Relaxed surfaces of YAl3N4 (P-43m)

Miller indices refer to the conventional cell with roughly a = 4.6 Å. A slab's termination, or an adsorbate's site, needn't be the most stable one. Unless it was free, the lattice is the bulk crystal's, which may come from another functional.

A (110) slab (12 Al, 16 N and 4 Y atoms), relaxed in r2SCAN with the first 16 atoms held:
32
Lattice="4.6023 0 0 0 6.5086 0 0 0 26.8386" pbc="T T F"
N 1.256 3.254 10.904
Al 2.301 1.627 11.053
Al 2.301 4.881 11.053
N 1.256 0 11.201
Al 0 0 12.68
N 3.347 1.479 12.68
Y 0 3.254 12.68
N 3.347 5.03 12.68
N 1.256 0 14.159
Al 2.301 1.627 14.307
Al 2.301 4.881 14.307
N 1.256 3.254 14.456
Y 0 0 15.934
N 3.347 1.776 15.934
Al 0 3.254 15.934
N 3.347 4.733 15.934
N 1.808 0 7.825
N 1.217 3.254 7.928
Al 2.221 1.738 8.103
Al 2.221 4.771 8.103
Y 0.015 0 9.231
Al 0.043 3.254 9.437
N 3.439 1.816 9.505
N 3.439 4.693 9.505
N 1.206 3.254 17.488
Al 2.33 1.683 17.576
Al 2.33 4.826 17.576
N 1.301 0 17.767
Al 4.369 0 18.869
N 3.521 1.594 19.031
N 3.521 4.915 19.031
Y 0.199 3.254 19.44

A (110) slab (24 Al, 32 N and 8 Y atoms), relaxed in r2SCAN:
64
Lattice="6.5086 0 0 0 9.2045 0 0 0 28.3172" pbc="T T F"
N 0.978 3.649 8.09
N 0.978 8.251 8.09
Al 0.274 2.238 8.885
Y 2.997 4.445 8.854
Al 0.274 6.84 8.885
Y 2.997 9.047 8.854
N 5.185 1.196 9.272
N 5.185 5.798 9.272
Al 0.108 4.555 9.424
Al 0.108 9.157 9.424
N 1.53 1.148 9.735
N 1.53 5.75 9.735
N 6.503 3.199 10.751
N 6.503 7.801 10.751
Al 4.822 2.256 10.872
N 3.293 3.455 10.94
Al 4.822 6.859 10.872
N 3.293 8.057 10.94
Al 1.792 2.314 11.112
Al 1.792 6.916 11.112
Y 0.045 0.036 12.463
Al 3.303 0.04 12.52
N 4.759 1.281 12.502
Y 0.045 4.638 12.463
Al 3.303 4.642 12.52
N 4.759 5.883 12.502
N 1.836 1.281 12.683
N 1.836 5.883 12.683
N 3.3 3.415 14.029
N 3.3 8.018 14.029
Al 4.916 2.35 14.091
Al 4.916 6.953 14.091
Al 1.662 2.35 14.226
Al 1.662 6.953 14.226
N 0.045 3.415 14.289
N 0.045 8.018 14.289
N 5.09 1.281 15.635
N 5.09 5.883 15.635
Al 0.048 0.04 15.797
N 1.504 1.281 15.815
Al 0.048 4.642 15.797
N 1.504 5.883 15.815
Y 3.299 0.036 15.854
Y 3.299 4.638 15.854
Al 5.046 2.314 17.205
Al 5.046 6.916 17.205
Al 1.568 2.256 17.445
N 0.039 3.455 17.377
Al 1.568 6.859 17.445
N 0.039 8.057 17.377
N 3.249 3.199 17.566
N 3.249 7.801 17.566
N 4.784 1.148 18.583
N 4.784 5.75 18.583
Al 3.362 4.555 18.893
Al 3.362 9.157 18.893
N 1.931 1.196 19.046
N 1.931 5.798 19.046
Al 3.529 2.238 19.433
Al 3.529 6.84 19.433
Y 6.251 4.445 19.464
Y 6.251 9.047 19.464
N 4.233 3.649 20.227
N 4.233 8.251 20.227

A (221) slab (42 Al, 56 N and 14 Y atoms), relaxed in r2SCAN with the first 44 atoms held:
112
Lattice="10.291 0 0 -4.1164 12.3492 0 0 0 26.0386" pbc="T T F"
Y 2.058 0.686 11.137
Al 1.029 3.773 11.137
Y 0 6.861 11.137
Al -1.029 9.948 11.137
N 7.859 2.62 11.415
N 5.801 8.794 11.415
N 6.736 5.676 11.695
N 4.678 11.85 11.695
Al 9.262 1.372 11.904
Al 8.233 4.459 11.904
Al 7.204 7.547 11.904
Al 6.175 10.634 11.904
N 5.613 -0.001 12.252
N 4.49 3.368 12.252
N 3.555 6.174 12.252
N 2.432 9.543 12.252
Y 6.175 2.058 12.671
Al 5.145 5.145 12.671
Y 4.116 8.233 12.671
Al 3.087 11.32 12.671
N 1.685 3.992 12.949
N -0.374 10.166 12.949
N 2.62 0.873 13.229
N 0.562 7.048 13.229
Al 3.087 2.744 13.438
Al 2.058 5.832 13.438
Al 1.029 8.919 13.438
Al 0 12.006 13.438
N 9.729 1.371 13.786
N 8.606 4.741 13.786
N 7.671 7.546 13.786
N 6.548 10.915 13.786
Al 1.029 0.343 14.205
Y 0 3.43 14.205
Al -1.029 6.518 14.205
Y -2.058 9.605 14.205
N 5.801 5.364 14.483
N 3.743 11.539 14.483
N 6.736 2.245 14.763
N 4.678 8.42 14.763
Al 8.233 1.029 14.972
Al 7.204 4.116 14.972
Al 6.175 7.204 14.972
Al 5.145 10.291 14.972
Al 1.281 0.447 7.455
N 1.301 2.22 7.642
N -1.724 11.409 7.634
Y 3.104 3.121 8.162
Y 0.269 11.735 8.159
N 8.643 2.932 8.605
N 6.713 9.022 8.6
N 6.095 12.318 8.565
N -2.052 6.157 8.67
Al 3.02 7.875 8.723
Al -0.131 1.921 8.916
Al -3.024 10.766 8.907
Al -1.235 4.613 9.105
Al -2.266 7.885 9.094
N 6.494 0.558 9.247
N 5.522 3.455 9.251
N 4.408 6.841 9.27
N 3.532 9.533 9.271
Y 6.182 5.502 9.359
Y 4.163 11.679 9.411
Al 7.085 2.367 9.476
Al 5.257 8.611 9.626
N 3.802 1.271 9.874
N 2.61 4.204 10.032
N 1.787 7.468 9.984
N 0.492 10.559 10.035
Al 3.086 6.011 10.445
Al 1.963 9.4 10.442
Al 5.221 0.1 10.505
Al 4.225 3.063 10.504
N 0.379 2.036 10.788
N -0.509 4.777 10.822
N -1.657 8.221 10.832
N -2.593 10.941 10.799
N 2.481 6.201 15.31
N 0.418 12.29 15.327
N 3.506 2.742 15.416
N 1.522 8.963 15.363
Al 5.095 1.752 15.8
Al 3.087 7.906 15.812
N -0.654 6.793 15.857
Y 2.085 10.984 15.941
N 1.59 0.501 16.025
Y 4.048 4.801 15.954
N 0.729 3.973 16.222
Al -1.109 11.738 16.186
Al 0.946 5.855 16.434
N -1.318 9.884 16.532
Al 1.861 2.405 16.609
Al 0.145 8.325 16.564
N 8.762 1.379 16.739
N 5.834 10.376 16.828
N 6.83 7.528 16.902
N 8.045 4.158 17.041
Al -3.032 9.287 16.973
Al -0.638 3.05 17.238
N 5.832 1.971 17.539
N 3.866 8.139 17.545
Y 0.056 0.219 17.72
Al 7.258 0.846 17.663
Al 6.371 3.732 17.722
Y -1.666 6.261 17.713
Al 5.245 6.961 17.72
Al 4.266 9.895 17.721
N 5.256 5.163 17.831
N 0.5 7.04 17.922
N 3.246 11.386 17.876
N 0.793 2.17 18.141

A (331) slab (30 Al, 40 N and 10 Y atoms), relaxed in r2SCAN with the first 31 atoms held:
80
Lattice="6.5086 0 0 3.2543 14.1852 0 0 0 26.1464" pbc="T T F"
Al 3.254 2.986 11.106
Y 6.509 2.986 11.106
Al 4.881 10.079 11.106
Al 8.136 10.079 11.106
N 6.509 13.575 11.777
N 1.776 6.244 11.873
N 4.733 6.244 11.873
N 3.254 13.507 12.066
Al 1.627 0.373 12.161
Al 4.881 0.373 12.161
Al 3.254 7.466 12.161
Y 6.509 7.466 12.161
N 3.254 3.869 12.833
N 4.733 10.723 12.929
N 8.284 10.723 12.929
N 6.509 3.801 13.122
Al 1.627 4.853 13.217
Al 4.881 4.853 13.217
Al 3.254 11.945 13.217
Y 6.509 11.945 13.217
N 3.254 8.349 13.889
N 1.479 1.018 13.985
N 5.03 1.018 13.985
N 6.509 8.281 14.178
Y 3.254 2.24 14.273
Al 6.509 2.24 14.273
Al 4.881 9.332 14.273
Al 8.136 9.332 14.273
N 3.254 12.828 14.944
N 1.479 5.497 15.041
N 5.03 5.497 15.041
Y 3.254 4.008 7.723
N 1.601 2.732 7.958
N 4.908 2.732 7.958
Al 6.509 3.466 8.262
Y 3.254 8.496 8.806
N 6.509 0.556 8.938
N 4.904 7.134 8.903
N 8.113 7.134 8.903
N 3.254 0.102 9.01
Al 1.731 1.224 9.064
Al 4.778 1.224 9.064
Al 6.509 7.895 9.236
N 6.509 4.719 9.685
Y 3.254 12.756 9.827
N 3.254 4.539 9.893
Al 1.689 5.635 10.029
Al 4.82 5.635 10.029
N 5.022 11.506 9.951
N 7.995 11.506 9.951
Al 6.509 12.668 10.019
N 6.509 9.083 10.703
N 1.81 1.818 10.97
N 4.698 1.818 10.97
N 3.254 8.985 10.961
N 6.509 12.849 15.236
Al 6.509 6.72 15.347
Al 4.853 13.845 15.253
Al 8.164 13.845 15.253
Y 3.254 6.755 15.443
Al 1.563 4.039 16.121
Al 4.946 4.039 16.121
N 5.046 10.13 16.072
N 7.971 10.13 16.072
N 6.509 3.056 16.202
N 3.254 3.275 16.445
Al 6.509 11.308 16.366
Y 3.254 11.291 16.627
N 1.767 0.513 16.982
N 4.741 0.513 16.982
N 6.509 7.567 17.051
Al 4.984 8.595 17.11
Al 8.033 8.595 17.11
N 3.254 8.057 17.281
Al 3.254 1.544 17.442
Y 6.509 1.398 17.851
N 6.509 12.142 18.086
Al 5.056 13.245 18.21
Al 7.961 13.245 18.21
N 3.254 12.938 18.37
